Relaxed point defects in CaMgSi (Pnma)

Each is one defect in a periodic cell, named by the atoms that it adds and removes. Nearby atoms may have rearranged, and its site needn't be the most stable one. Unless it was free, the lattice is the bulk crystal's, which may come from another functional.

One Ca vacancy (Ca15Mg16Si16), relaxed in PBEsol:
47
Lattice="-7.3923 0 8.2399 7.3923 -8.7867 0 14.7845 -17.5733 16.4798" pbc="T T T"
Si 5.699 -7.688 0.981
Ca 3.582 -5.48 1.54
Ca 7.258 -9.82 2.705
Si 1.983 -3.256 3.195
Mg 4.823 -7.688 3.649
Mg 2.592 -5.483 4.648
Si 5.32 -9.942 5.045
Ca 0.117 -3.312 5.638
Ca 3.849 -7.688 6.716
Si 1.69 -5.503 7.277
Mg 6.406 -9.768 7.574
Mg -1.08 -5.494 7.738
Mg 8.485 -12.118 8.796
Mg 1.087 -7.688 8.764
Si 13.109 -16.475 9.191
Si 5.715 -12.043 9.164
Ca 10.974 -14.298 9.725
Ca 3.582 -9.865 9.725
Ca 14.666 -18.658 10.801
Ca 7.258 -14.344 10.945
Si 2.076 -7.688 11.321
Si 9.375 -12.121 11.434
Mg 12.181 -16.475 11.815
Mg 4.771 -12.041 11.819
Mg 9.936 -14.351 12.931
Mg 2.544 -9.813 12.931
Si 12.784 -18.652 13.314
Si 5.32 -14.222 13.285
Ca 7.51 -12.065 13.878
Ca 11.225 -16.475 14.999
Ca 3.833 -12.088 14.969
Si 9.166 -14.209 15.598
Si 1.774 -9.954 15.598
Mg 6.406 -14.396 15.814
Mg 13.704 -18.669 15.978
Mg 8.479 -16.475 16.886
Mg 15.877 -20.832 17.036
Si 13.107 -20.907 17.404
Ca 10.974 -18.684 18.019
Ca 14.666 -23.079 19.041
Si 9.391 -16.475 19.633
Mg 12.163 -20.909 20.059
Mg 9.984 -18.681 21.128
Si 12.784 -23.085 21.554
Ca 7.527 -16.475 22.09
Ca 11.225 -20.862 23.209
Si 9.082 -18.66 23.756

One Mg vacancy (Ca16Mg15Si16), relaxed in PBEsol:
47
Lattice="-7.3923 0 8.2399 7.3923 -8.7867 0 14.7845 -17.5733 16.4798" pbc="T T T"
Ca 3.552 -5.493 1.495
Ca 7.338 -9.728 2.493
Si 2.003 -3.264 3.134
Mg 4.762 -7.688 3.572
Mg 2.601 -5.459 4.65
Si 5.406 -9.878 5.034
Ca 0.143 -3.269 5.594
Ca 3.774 -7.688 6.746
Si 1.698 -5.455 7.253
Mg 6.301 -9.883 7.7
Mg -1.071 -5.493 7.702
Mg 8.472 -12.087 8.751
Si 13.092 -16.475 9.185
Si 5.697 -12.079 9.18
Ca 10.903 -14.351 9.72
Ca 3.51 -9.812 9.72
Ca 7.338 -14.435 10.733
Ca 14.655 -18.671 10.86
Si 9.395 -12.112 11.374
Si 2.071 -7.688 11.549
Mg 4.796 -12.08 11.8
Mg 12.21 -16.475 11.86
Mg 10.026 -14.27 12.91
Mg 2.634 -9.893 12.91
Si 12.811 -18.69 13.313
Si 5.406 -14.285 13.274
Ca 7.535 -12.107 13.834
Ca 0.142 -7.688 13.859
Ca 11.195 -16.475 14.941
Ca 3.835 -12.089 14.976
Si 9.076 -14.276 15.544
Si 1.684 -9.888 15.544
Mg 13.714 -18.67 15.942
Mg 6.301 -14.281 15.94
Mg 15.864 -20.863 16.99
Mg 8.482 -16.475 17.018
Si 20.363 -25.262 17.379
Si 13.089 -20.871 17.42
Ca 10.944 -18.67 17.975
Ca 14.655 -23.066 19.1
Si 9.361 -16.475 19.683
Mg 12.188 -20.87 20.04
Mg 9.993 -18.704 21.13
Si 12.811 -23.046 21.553
Ca 7.575 -16.475 22.259
Ca 11.227 -20.861 23.216
Si 9.09 -18.709 23.732

One Si vacancy (Ca16Mg16Si15), relaxed in PBEsol:
47
Lattice="-7.3923 0 8.2399 7.3923 -8.7867 0 14.7845 -17.5733 16.4798" pbc="T T T"
Si 5.725 -7.688 0.984
Ca 3.555 -5.489 1.494
Ca 7.19 -9.948 2.583
Si 1.994 -3.231 3.171
Mg 4.759 -7.688 3.597
Mg 2.627 -5.479 4.648
Si 5.412 -9.879 5.054
Ca 0.151 -3.259 5.606
Ca 3.814 -7.688 6.767
Si 1.702 -5.486 7.284
Mg 6.306 -9.887 7.722
Mg -1.064 -5.495 7.694
Mg 1.071 -7.688 8.724
Mg 8.468 -12.078 8.753
Si 13.034 -16.475 9.217
Si 5.687 -12.087 9.179
Ca 10.973 -14.226 9.702
Ca 3.58 -9.937 9.702
Ca 7.19 -14.215 10.823
Ca 14.644 -18.691 10.871
Si 9.387 -12.146 11.411
Mg 4.764 -12.076 11.837
Mg 12.219 -16.475 11.867
Mg 10.035 -14.339 12.918
Mg 2.642 -9.825 12.918
Si 12.794 -18.668 13.305
Si 5.412 -14.284 13.294
Ca 7.543 -12.118 13.846
Ca 0.102 -7.688 13.898
Ca 11.252 -16.475 15.021
Ca 3.836 -12.078 14.982
Si 9.084 -14.299 15.543
Si 1.692 -9.864 15.543
Mg 13.72 -18.669 15.934
Mg 6.306 -14.277 15.961
Mg 15.86 -20.872 16.992
Mg 8.467 -16.475 17.036
Si 13.079 -20.863 17.419
Ca 10.947 -18.674 17.974
Ca 14.644 -23.046 19.111
Si 9.388 -16.475 19.652
Mg 12.156 -20.874 20.077
Mg 10.019 -18.685 21.128
Si 12.794 -23.069 21.545
Ca 7.559 -16.475 22.073
Ca 11.228 -20.872 23.222
Si 9.094 -18.677 23.763
